Relaxed structures from a DFT study of an adlayer of atomic Sc on Al/Sc-terminated Al3Sc(111)

They can include metastable forms and reference structures, such as a clean host or a free molecule. Learned potentials proposed many of the starting structures, and made any amorphous part.

A slab (Al48Sc26), relaxed in rev-vdW-DF2 with the first 32 atoms held:
74
Lattice="11.5808 0 0 -5.7904 10.0292 0 0 0 25" pbc="T T F"
Sc 0 0 6
Al 2.895 0 6
Sc 5.79 0 6
Al 8.686 0 6
Al -1.448 2.507 6
Al 1.448 2.507 6
Al 4.343 2.507 6
Al 7.238 2.507 6
Sc -2.895 5.015 6
Al 0 5.015 6
Sc 2.895 5.015 6
Al 5.79 5.015 6
Al -4.343 7.522 6
Al -1.448 7.522 6
Al 1.448 7.522 6
Al 4.343 7.522 6
Al 1.448 0.836 8.364
Al 4.343 0.836 8.364
Al 7.238 0.836 8.364
Al 10.133 0.836 8.364
Sc 0 3.343 8.364
Al 2.895 3.343 8.364
Sc 5.79 3.343 8.364
Al 8.686 3.343 8.364
Al -1.448 5.85 8.364
Al 1.448 5.85 8.364
Al 4.343 5.85 8.364
Al 7.238 5.85 8.364
Sc -2.895 8.358 8.364
Al 0 8.358 8.364
Sc 2.895 8.358 8.364
Al 5.79 8.358 8.364
Al -0.003 1.701 10.736
Sc 2.89 1.672 10.726
Al 5.787 1.701 10.737
Sc 8.68 1.671 10.726
Sc -0.004 6.694 10.731
Sc 5.786 6.694 10.731
Al -4.343 9.189 10.722
Al -1.461 9.186 10.726
Al 1.448 9.189 10.722
Al 4.33 9.186 10.725
Al -1.466 4.197 10.79
Al 1.455 4.194 10.797
Al 4.324 4.197 10.79
Al 7.245 4.194 10.797
Al -2.9 6.657 10.785
Al 2.891 6.657 10.785
Sc -0.01 10.026 13.023
Sc 5.78 10.026 13.023
Al -1.418 2.523 13.091
Al 1.407 2.522 13.092
Al 4.373 2.523 13.091
Al 7.198 2.522 13.092
Al -0.008 4.969 13.109
Al 5.783 4.969 13.109
Al -4.292 7.566 13.072
Al -1.51 7.562 13.072
Al 1.498 7.566 13.072
Al 4.281 7.562 13.072
Al -2.904 9.988 13.063
Al 2.887 9.988 13.063
Sc 2.887 5.025 13.448
Sc 8.678 5.025 13.448
Sc -0.005 6.775 15.325
Sc 5.786 6.775 15.325
Sc 2.897 1.623 15.401
Sc 8.687 1.623 15.401
Sc -0.004 3.293 15.417
Sc 5.787 3.292 15.417
Sc -2.9 8.41 15.446
Sc 2.891 8.41 15.446
Sc 0.001 0.024 15.934
Sc 5.792 0.023 15.934

A slab (Al48Sc26, net moment 1.2 μB), relaxed in rev-vdW-DF2 with the first 32 atoms held:
74
Lattice="11.5808 0 0 -5.7904 10.0292 0 0 0 25" pbc="T T F"
Sc 0 0 6
Al 2.895 0 6
Sc 5.79 0 6
Al 8.686 0 6
Al -1.448 2.507 6
Al 1.448 2.507 6
Al 4.343 2.507 6
Al 7.238 2.507 6
Sc -2.895 5.015 6
Al 0 5.015 6
Sc 2.895 5.015 6
Al 5.79 5.015 6
Al -4.343 7.522 6
Al -1.448 7.522 6
Al 1.448 7.522 6
Al 4.343 7.522 6
Al 1.448 0.836 8.364
Al 4.343 0.836 8.364
Al 7.238 0.836 8.364
Al 10.133 0.836 8.364
Sc 0 3.343 8.364
Al 2.895 3.343 8.364
Sc 5.79 3.343 8.364
Al 8.686 3.343 8.364
Al -1.448 5.85 8.364
Al 1.448 5.85 8.364
Al 4.343 5.85 8.364
Al 7.238 5.85 8.364
Sc -2.895 8.358 8.364
Al 0 8.358 8.364
Sc 2.895 8.358 8.364
Al 5.79 8.358 8.364
Al -0.005 1.663 10.71
Sc 2.894 1.673 10.707
Sc 8.674 1.672 10.707
Al -1.468 4.191 10.703
Al 1.452 4.188 10.71
Sc -0.007 6.696 10.707
Al 5.784 1.652 10.774
Al 4.352 4.198 10.784
Al 7.214 4.194 10.788
Al -2.92 6.699 10.787
Al 2.911 6.699 10.786
Sc 5.786 6.689 10.809
Al -4.354 9.176 10.784
Al -1.434 9.209 10.774
Al 1.416 9.212 10.759
Al 4.34 9.173 10.786
Al -1.391 2.549 12.952
Al 1.38 2.547 12.955
Al -0.007 4.946 12.952
Al 1.493 7.556 13.037
Al 2.889 9.971 13.037
Al 7.184 2.546 13.053
Al 4.384 2.554 13.054
Al -1.51 7.551 13.052
Al -2.915 9.973 13.053
Sc -0.015 0.084 13.212
Sc -2.831 4.979 13.204
Sc 2.816 4.986 13.211
Al 5.786 5.073 13.423
Al 4.382 7.498 13.408
Al 7.184 7.496 13.421
Sc 5.781 0.006 13.499
Sc 8.821 1.731 15.224
Sc 2.755 1.756 15.237
Sc -0.017 3.355 15.234
Sc 0.01 6.541 15.224
Sc 2.558 8.551 15.442
Sc 5.791 2.967 15.461
Sc -2.573 8.549 15.459
Sc 7.429 5.741 15.845
Sc 5.787 8.562 15.85
Sc 4.161 5.744 15.852

A slab (Al48Sc29, net moment 2.1 μB), relaxed in rev-vdW-DF2 with the first 32 atoms held:
77
Lattice="11.5808 0 0 -5.7904 10.0292 0 0 0 25" pbc="T T F"
Sc 0 0 6
Al 2.895 0 6
Sc 5.79 0 6
Al 8.686 0 6
Al -1.448 2.507 6
Al 1.448 2.507 6
Al 4.343 2.507 6
Al 7.238 2.507 6
Sc -2.895 5.015 6
Al 0 5.015 6
Sc 2.895 5.015 6
Al 5.79 5.015 6
Al -4.343 7.522 6
Al -1.448 7.522 6
Al 1.448 7.522 6
Al 4.343 7.522 6
Al 1.448 0.836 8.364
Al 4.343 0.836 8.364
Al 7.238 0.836 8.364
Al 10.133 0.836 8.364
Sc 0 3.343 8.364
Al 2.895 3.343 8.364
Sc 5.79 3.343 8.364
Al 8.686 3.343 8.364
Al -1.448 5.85 8.364
Al 1.448 5.85 8.364
Al 4.343 5.85 8.364
Al 7.238 5.85 8.364
Sc -2.895 8.358 8.364
Al 0 8.358 8.364
Sc 2.895 8.358 8.364
Al 5.79 8.358 8.364
Al -0.013 1.678 10.745
Sc 2.888 1.661 10.739
Al 5.795 1.682 10.746
Al -1.454 4.171 10.743
Al 1.461 4.193 10.749
Al 4.319 4.191 10.741
Al 7.232 4.168 10.745
Sc -0.016 6.698 10.736
Al 2.891 6.668 10.749
Sc 5.799 6.694 10.74
Al 1.453 9.204 10.743
Al 4.332 9.2 10.745
Sc 8.682 1.673 10.769
Al -2.899 6.726 10.772
Al -4.317 9.177 10.767
Al -1.485 9.179 10.773
Al 1.365 2.529 13.033
Al 4.397 2.518 13.035
Al 5.805 4.942 13.034
Al -0.036 4.961 13.034
Al 1.494 7.587 13.034
Al 4.302 7.575 13.034
Sc 5.791 0.008 13.079
Sc 11.572 0.007 13.072
Sc 8.675 5.01 13.079
Al -4.299 7.553 13.247
Al -1.498 7.552 13.241
Al -2.902 9.976 13.247
Al 8.684 0.06 13.3
Al 7.28 2.479 13.296
Al 10.077 2.483 13.3
Sc 2.884 5.021 13.283
Sc 2.87 1.914 15.368
Sc 0.217 6.58 15.366
Sc 5.586 6.555 15.367
Sc 5.574 3.448 15.455
Sc 0.196 3.484 15.457
Sc 2.907 8.116 15.457
Sc -2.888 6.592 15.726
Sc -4.427 9.232 15.73
Sc -1.371 9.248 15.727
Sc 7.152 0.772 15.786
Sc 10.234 0.788 15.773
Sc 8.679 3.448 15.786
Sc 2.901 5.011 16.381

A slab (Al48Sc29), relaxed in rev-vdW-DF2 with the first 32 atoms held:
77
Lattice="11.5808 0 0 -5.7904 10.0292 0 0 0 25" pbc="T T F"
Sc 0 0 6
Al 2.895 0 6
Sc 5.79 0 6
Al 8.686 0 6
Al -1.448 2.507 6
Al 1.448 2.507 6
Al 4.343 2.507 6
Al 7.238 2.507 6
Sc -2.895 5.015 6
Al 0 5.015 6
Sc 2.895 5.015 6
Al 5.79 5.015 6
Al -4.343 7.522 6
Al -1.448 7.522 6
Al 1.448 7.522 6
Al 4.343 7.522 6
Al 1.448 0.836 8.364
Al 4.343 0.836 8.364
Al 7.238 0.836 8.364
Al 10.133 0.836 8.364
Sc 0 3.343 8.364
Al 2.895 3.343 8.364
Sc 5.79 3.343 8.364
Al 8.686 3.343 8.364
Al -1.448 5.85 8.364
Al 1.448 5.85 8.364
Al 4.343 5.85 8.364
Al 7.238 5.85 8.364
Sc -2.895 8.358 8.364
Al 0 8.358 8.364
Sc 2.895 8.358 8.364
Al 5.79 8.358 8.364
Sc 2.926 1.661 10.74
Al 5.811 1.685 10.741
Al -1.459 4.157 10.737
Al 1.472 4.172 10.742
Al 4.333 4.209 10.735
Sc -0.032 6.666 10.738
Al 2.87 6.67 10.743
Sc 5.781 6.724 10.741
Al 1.445 9.192 10.749
Al 4.322 9.212 10.74
Al 0.003 1.674 10.75
Sc 8.684 1.673 10.773
Al 7.228 4.182 10.751
Al -2.908 6.725 10.772
Al -4.311 9.185 10.768
Al -1.48 9.17 10.773
Al 1.468 2.466 13.046
Al 4.495 2.588 13.031
Al -0.02 4.841 13.029
Al 5.811 5.061 13.047
Al 1.391 7.531 13.049
Al 4.198 7.621 13.031
Sc 5.786 0.021 13.077
Sc -2.89 5.007 13.076
Sc 5.776 10.024 13.07
Sc 2.887 5.021 13.232
Al -1.516 7.522 13.245
Al 8.64 0.067 13.312
Al 10.095 2.436 13.312
Al 7.313 2.514 13.309
Al -4.312 7.583 13.25
Al -2.867 9.97 13.252
Sc 3.13 1.9 15.38
Sc 0.08 6.359 15.381
Sc 5.472 6.779 15.383
Sc 0.317 3.249 15.472
Sc 5.721 3.669 15.469
Sc 2.654 8.128 15.471
Sc -3.035 6.584 15.727
Sc -1.289 9.118 15.73
Sc -4.358 9.364 15.733
Sc 10.165 0.649 15.783
Sc 7.069 0.901 15.792
Sc 8.835 3.458 15.794
Sc 2.904 5.008 16.307

A slab (Al48Sc30), relaxed in rev-vdW-DF2 with the first 32 atoms held:
78
Lattice="11.5808 0 0 -5.7904 10.0292 0 0 0 25" pbc="T T F"
Sc 0 0 6
Al 2.895 0 6
Sc 5.79 0 6
Al 8.686 0 6
Al -1.448 2.507 6
Al 1.448 2.507 6
Al 4.343 2.507 6
Al 7.238 2.507 6
Sc -2.895 5.015 6
Al 0 5.015 6
Sc 2.895 5.015 6
Al 5.79 5.015 6
Al -4.343 7.522 6
Al -1.448 7.522 6
Al 1.448 7.522 6
Al 4.343 7.522 6
Al 1.448 0.836 8.364
Al 4.343 0.836 8.364
Al 7.238 0.836 8.364
Al 10.133 0.836 8.364
Sc 0 3.343 8.364
Al 2.895 3.343 8.364
Sc 5.79 3.343 8.364
Al 8.686 3.343 8.364
Al -1.448 5.85 8.364
Al 1.448 5.85 8.364
Al 4.343 5.85 8.364
Al 7.238 5.85 8.364
Sc -2.895 8.358 8.364
Al 0 8.358 8.364
Sc 2.895 8.358 8.364
Al 5.79 8.358 8.364
Al 5.767 1.671 10.743
Al -1.445 4.151 10.707
Al 4.346 4.198 10.738
Al 7.246 4.166 10.744
Sc -0.005 6.687 10.667
Al 2.914 6.706 10.703
Al -1.478 9.205 10.705
Al 1.441 9.213 10.748
Al 0 1.677 10.807
Sc 2.872 1.675 10.774
Sc 8.689 1.652 10.783
Al 1.454 4.171 10.756
Al -2.913 6.679 10.751
Sc 5.799 6.706 10.774
Al -4.348 9.192 10.8
Al 4.339 9.2 10.8
Al 0.071 4.958 12.938
Al -1.537 7.488 12.919
Al 1.451 7.622 12.922
Al -1.306 2.509 13.142
Al 7.139 2.48 13.059
Al 4.348 2.606 13.064
Sc -2.82 4.902 13.147
Al 5.86 4.961 13.063
Sc 2.955 5.15 13.135
Al 4.265 7.65 13.118
Al -2.982 9.903 13.128
Sc -0.151 10.025 13.144
Sc 5.78 10.027 13.238
Al 1.477 2.582 13.433
Al -4.3 7.458 13.445
Al 2.804 10.028 13.45
Sc -0.004 6.698 15.097
Sc 3.383 1.381 15.419
Sc 8.66 2.252 15.42
Sc 5.288 6.409 15.414
Sc 5.772 3.347 15.463
Sc -0.724 4.121 15.497
Sc 2.581 7.391 15.475
Sc -1.91 8.566 15.476
Sc 0.384 1.64 16.048
Sc 2.411 4.267 15.982
Sc 8.235 5.782 16.012
Sc 0.862 9.997 16.012
Sc -4.597 8.894 16.053
Sc 4.177 9.578 16.07

A slab (Al48Sc30), relaxed in rev-vdW-DF2 with the first 32 atoms held:
78
Lattice="11.5808 0 0 -5.7904 10.0292 0 0 0 25" pbc="T T F"
Sc 0 0 6
Al 2.895 0 6
Sc 5.79 0 6
Al 8.686 0 6
Al -1.448 2.507 6
Al 1.448 2.507 6
Al 4.343 2.507 6
Al 7.238 2.507 6
Sc -2.895 5.015 6
Al 0 5.015 6
Sc 2.895 5.015 6
Al 5.79 5.015 6
Al -4.343 7.522 6
Al -1.448 7.522 6
Al 1.448 7.522 6
Al 4.343 7.522 6
Al 1.448 0.836 8.364
Al 4.343 0.836 8.364
Al 7.238 0.836 8.364
Al 10.133 0.836 8.364
Sc 0 3.343 8.364
Al 2.895 3.343 8.364
Sc 5.79 3.343 8.364
Al 8.686 3.343 8.364
Al -1.448 5.85 8.364
Al 1.448 5.85 8.364
Al 4.343 5.85 8.364
Al 7.238 5.85 8.364
Sc -2.895 8.358 8.364
Al 0 8.358 8.364
Sc 2.895 8.358 8.364
Al 5.79 8.358 8.364
Al 0.019 1.692 10.705
Sc 8.681 1.674 10.666
Al -1.453 4.199 10.749
Al 7.207 4.19 10.706
Al -2.919 6.686 10.743
Al -4.34 9.213 10.739
Al -1.44 9.181 10.743
Al 1.449 9.167 10.704
Sc 2.904 1.691 10.774
Al 5.773 1.666 10.752
Al 1.444 4.185 10.801
Al 4.337 4.177 10.801
Sc 0.004 6.667 10.782
Al 2.896 6.691 10.805
Sc 5.767 6.69 10.776
Al 4.351 9.187 10.755
Al 7.149 2.472 12.923
Al -1.444 2.609 12.924
Al 2.966 9.976 12.932
Sc 0.059 0.135 13.14
Al 1.373 2.635 13.122
Al 5.704 4.888 13.13
Sc 8.535 5.012 13.145
Al -1.546 7.494 13.059
Al 1.589 7.524 13.134
Al -4.337 7.622 13.064
Sc 0.075 9.914 13.144
Al -2.825 9.976 13.065
Sc 2.885 5.016 13.241
Al 4.386 2.442 13.443
Al -0.09 5.013 13.45
Al 4.371 7.598 13.438
Sc 8.684 1.681 15.098
Sc 2.397 1.394 15.418
Sc 6.279 6.397 15.418
Sc -0.019 7.265 15.417
Sc -0.311 2.374 15.474
Sc 6.781 3.555 15.48
Sc -2.909 8.361 15.463
Sc 2.186 9.127 15.482
Sc 5.351 0.767 16.005
Sc 4.093 3.878 16.049
Sc -2.029 4.984 16.012
Sc 5.317 9.281 15.995
Sc 1.284 4.559 16.07
Sc 3.281 6.651 16.062

A slab (Al48Sc30), relaxed in rev-vdW-DF2 with the first 32 atoms held:
78
Lattice="11.5808 0 0 -5.7904 10.0292 0 0 0 25" pbc="T T F"
Sc 0 0 6
Al 2.895 0 6
Sc 5.79 0 6
Al 8.686 0 6
Al -1.448 2.507 6
Al 1.448 2.507 6
Al 4.343 2.507 6
Al 7.238 2.507 6
Sc -2.895 5.015 6
Al 0 5.015 6
Sc 2.895 5.015 6
Al 5.79 5.015 6
Al -4.343 7.522 6
Al -1.448 7.522 6
Al 1.448 7.522 6
Al 4.343 7.522 6
Al 1.448 0.836 8.364
Al 4.343 0.836 8.364
Al 7.238 0.836 8.364
Al 10.133 0.836 8.364
Sc 0 3.343 8.364
Al 2.895 3.343 8.364
Sc 5.79 3.343 8.364
Al 8.686 3.343 8.364
Al -1.448 5.85 8.364
Al 1.448 5.85 8.364
Al 4.343 5.85 8.364
Al 7.238 5.85 8.364
Sc -2.895 8.358 8.364
Al 0 8.358 8.364
Sc 2.895 8.358 8.364
Al 5.79 8.358 8.364
Al -0.024 1.671 10.742
Al -1.446 4.198 10.738
Al 1.455 4.167 10.743
Al 4.345 4.152 10.705
Al -2.877 6.707 10.704
Sc 5.786 6.688 10.667
Al -4.348 9.213 10.749
Al 4.311 9.205 10.705
Sc 2.899 1.653 10.781
Al 5.791 1.677 10.808
Sc 8.662 1.675 10.775
Al 7.246 4.173 10.755
Sc 0.008 6.706 10.774
Al 2.877 6.68 10.751
Al -1.451 9.2 10.802
Al 1.441 9.192 10.802
Al 5.86 4.958 12.934
Al 4.252 7.489 12.92
Al -4.339 7.624 12.926
Al 1.351 2.48 13.057
Al 4.484 2.508 13.137
Al -1.443 2.606 13.064
Sc 2.971 4.901 13.145
Al 0.069 4.959 13.062
Sc -2.836 5.15 13.134
Al -1.525 7.651 13.125
Al 2.808 9.903 13.128
Sc 5.638 10.027 13.142
Sc -0.009 10.028 13.243
Al 2.805 -0.001 13.448
Al 7.267 2.582 13.439
Al 1.489 7.457 13.449
Sc 5.782 6.697 15.096
Sc 9.178 1.378 15.418
Sc 2.874 2.249 15.417
Sc -0.502 6.402 15.415
Sc -0.013 3.342 15.462
Sc 5.079 4.109 15.488
Sc -3.211 7.381 15.482
Sc 3.876 8.568 15.477
Sc 8.211 4.261 15.984
Sc 2.45 5.778 16.012
Sc -4.925 9.995 16.006
Sc 6.186 1.629 16.057
Sc 1.189 8.88 16.064
Sc -1.617 9.575 16.067

A slab (Al48Sc30), relaxed in rev-vdW-DF2 with the first 32 atoms held:
78
Lattice="11.5808 0 0 -5.7904 10.0292 0 0 0 25" pbc="T T F"
Sc 0 0 6
Al 2.895 0 6
Sc 5.79 0 6
Al 8.686 0 6
Al -1.448 2.507 6
Al 1.448 2.507 6
Al 4.343 2.507 6
Al 7.238 2.507 6
Sc -2.895 5.015 6
Al 0 5.015 6
Sc 2.895 5.015 6
Al 5.79 5.015 6
Al -4.343 7.522 6
Al -1.448 7.522 6
Al 1.448 7.522 6
Al 4.343 7.522 6
Al 1.448 0.836 8.364
Al 4.343 0.836 8.364
Al 7.238 0.836 8.364
Al 10.133 0.836 8.364
Sc 0 3.343 8.364
Al 2.895 3.343 8.364
Sc 5.79 3.343 8.364
Al 8.686 3.343 8.364
Al -1.448 5.85 8.364
Al 1.448 5.85 8.364
Al 4.343 5.85 8.364
Al 7.238 5.85 8.364
Sc -2.895 8.358 8.364
Al 0 8.358 8.364
Sc 2.895 8.358 8.364
Al 5.79 8.358 8.364
Sc 2.881 1.68 10.712
Al 5.787 1.67 10.747
Sc 8.694 1.679 10.735
Al 4.325 4.175 10.725
Sc -0.002 6.675 10.736
Al 2.863 6.675 10.72
Sc 5.781 6.691 10.719
Al -4.348 9.211 10.724
Al -1.448 9.197 10.747
Al 4.336 9.226 10.72
Al -0.003 1.702 10.823
Al -1.428 4.168 10.846
Al 1.42 4.167 10.823
Al 7.278 4.176 10.758
Al -2.873 6.653 10.758
Al 1.439 9.198 10.764
Al 4.184 7.612 12.912
Al 4.345 2.54 13.042
Al 5.822 4.929 12.973
Al -4.251 7.538 12.972
Al -2.922 10.011 13.043
Sc 5.742 0.029 13.149
Al 7.19 2.525 13.071
Al -1.487 7.555 13.073
Al 1.43 7.559 13.122
Al 2.855 10.024 13.121
Sc 2.993 5.085 13.169
Sc 5.778 9.908 13.166
Al -1.387 2.492 13.297
Al 1.431 2.516 13.303
Al 0.042 4.968 13.297
Sc 8.659 5.031 13.33
Sc 5.644 6.772 15.047
Sc 5.692 3.427 15.401
Sc -3.019 8.4 15.402
Sc 3.19 1.502 15.489
Sc 8.481 1.645 15.501
Sc -0.081 6.872 15.503
Sc 2.987 8.303 15.487
Sc 0.098 1.378 15.708
Sc 1.745 4.236 15.709
Sc -1.282 4.08 15.812
Sc 0.1 9.967 16.163
Sc 7.667 5.601 16.669
Sc 4.218 5.663 17.273
Sc 5.887 8.553 17.28

A slab (Al48Sc32), relaxed in rev-vdW-DF2 with the first 32 atoms held:
80
Lattice="11.5808 0 0 -5.7904 10.0292 0 0 0 25" pbc="T T F"
Sc 0 0 6
Al 2.895 0 6
Sc 5.79 0 6
Al 8.686 0 6
Al -1.448 2.507 6
Al 1.448 2.507 6
Al 4.343 2.507 6
Al 7.238 2.507 6
Sc -2.895 5.015 6
Al 0 5.015 6
Sc 2.895 5.015 6
Al 5.79 5.015 6
Al -4.343 7.522 6
Al -1.448 7.522 6
Al 1.448 7.522 6
Al 4.343 7.522 6
Al 1.448 0.836 8.364
Al 4.343 0.836 8.364
Al 7.238 0.836 8.364
Al 10.133 0.836 8.364
Sc 0 3.343 8.364
Al 2.895 3.343 8.364
Sc 5.79 3.343 8.364
Al 8.686 3.343 8.364
Al -1.448 5.85 8.364
Al 1.448 5.85 8.364
Al 4.343 5.85 8.364
Al 7.238 5.85 8.364
Sc -2.895 8.358 8.364
Al 0 8.358 8.364
Sc 2.895 8.358 8.364
Al 5.79 8.358 8.364
Sc 2.894 1.672 10.748
Sc 8.684 1.672 10.748
Sc -0.002 6.687 10.748
Sc 5.789 6.687 10.749
Al -0.003 1.689 10.758
Al 5.787 1.689 10.758
Al -1.435 4.171 10.756
Al 1.431 4.173 10.758
Al 4.355 4.172 10.756
Al 7.221 4.173 10.758
Al -2.899 6.704 10.758
Al 2.892 6.703 10.757
Al -4.33 9.186 10.756
Al -1.464 9.188 10.758
Al 1.46 9.186 10.756
Al 4.326 9.187 10.758
Sc 5.785 0.003 13.09
Sc 11.576 0.002 13.09
Al -1.389 2.55 13.14
Al 1.386 2.543 13.132
Al 4.401 2.55 13.141
Al 7.176 2.543 13.131
Al -0.008 4.943 13.141
Al 5.782 4.942 13.141
Sc 2.89 5.017 13.09
Sc 8.681 5.017 13.09
Al -4.284 7.564 13.14
Al -1.51 7.558 13.131
Al 1.506 7.564 13.14
Al 4.281 7.557 13.131
Al -2.903 9.957 13.141
Al 2.887 9.957 13.141
Sc 2.897 1.67 15.286
Sc 8.688 1.67 15.285
Sc 0.002 6.686 15.285
Sc 5.793 6.685 15.286
Sc -0.002 1.674 15.766
Sc 5.789 1.674 15.767
Sc -1.464 4.187 15.789
Sc 1.444 4.181 15.767
Sc 4.327 4.187 15.789
Sc 7.234 4.18 15.766
Sc -2.897 6.688 15.767
Sc 2.893 6.689 15.765
Sc -4.359 9.202 15.789
Sc -1.452 9.195 15.766
Sc 1.432 9.202 15.79
Sc 4.339 9.195 15.767

A slab (Al48Sc32), relaxed in rev-vdW-DF2 with the first 32 atoms held:
80
Lattice="11.5808 0 0 -5.7904 10.0292 0 0 0 25" pbc="T T F"
Sc 0 0 6
Al 2.895 0 6
Sc 5.79 0 6
Al 8.686 0 6
Al -1.448 2.507 6
Al 1.448 2.507 6
Al 4.343 2.507 6
Al 7.238 2.507 6
Sc -2.895 5.015 6
Al 0 5.015 6
Sc 2.895 5.015 6
Al 5.79 5.015 6
Al -4.343 7.522 6
Al -1.448 7.522 6
Al 1.448 7.522 6
Al 4.343 7.522 6
Al 1.448 0.836 8.364
Al 4.343 0.836 8.364
Al 7.238 0.836 8.364
Al 10.133 0.836 8.364
Sc 0 3.343 8.364
Al 2.895 3.343 8.364
Sc 5.79 3.343 8.364
Al 8.686 3.343 8.364
Al -1.448 5.85 8.364
Al 1.448 5.85 8.364
Al 4.343 5.85 8.364
Al 7.238 5.85 8.364
Sc -2.895 8.358 8.364
Al 0 8.358 8.364
Sc 2.895 8.358 8.364
Al 5.79 8.358 8.364
Al -0.004 1.681 10.742
Sc 2.891 1.673 10.745
Al 5.786 1.682 10.742
Sc 8.682 1.673 10.745
Al -1.443 4.176 10.738
Al 1.437 4.177 10.742
Al 4.347 4.176 10.737
Al 7.227 4.177 10.742
Al -2.899 6.696 10.743
Sc -0.004 6.688 10.745
Al 2.891 6.696 10.742
Sc 5.787 6.688 10.745
Al -4.338 9.19 10.738
Al -1.459 9.191 10.742
Al 1.452 9.19 10.737
Al 4.332 9.191 10.742
Sc 5.786 0.001 13.095
Sc 11.576 0.002 13.095
Sc 2.891 5.016 13.095
Sc 8.681 5.016 13.096
Al 2.891 0.056 13.18
Al 8.681 0.057 13.181
Al 1.482 2.487 13.173
Al 4.292 2.482 13.18
Al 7.272 2.487 13.172
Al 10.083 2.482 13.18
Al -0.004 5.069 13.18
Al 5.786 5.071 13.179
Al -1.412 7.5 13.171
Al 1.397 7.496 13.178
Al 4.378 7.501 13.171
Al 7.188 7.497 13.179
Sc -0.009 3.348 15.378
Sc 5.781 3.349 15.377
Sc -2.903 8.361 15.376
Sc 2.886 8.362 15.376
Sc 1.443 0.838 15.841
Sc 4.35 0.832 15.835
Sc 7.233 0.839 15.839
Sc 10.14 0.832 15.84
Sc 2.889 3.346 15.842
Sc 8.68 3.346 15.84
Sc 1.455 5.846 15.836
Sc 7.245 5.846 15.838
Sc -1.452 5.852 15.84
Sc 4.337 5.853 15.84
Sc -0.005 8.36 15.839
Sc 5.785 8.36 15.836
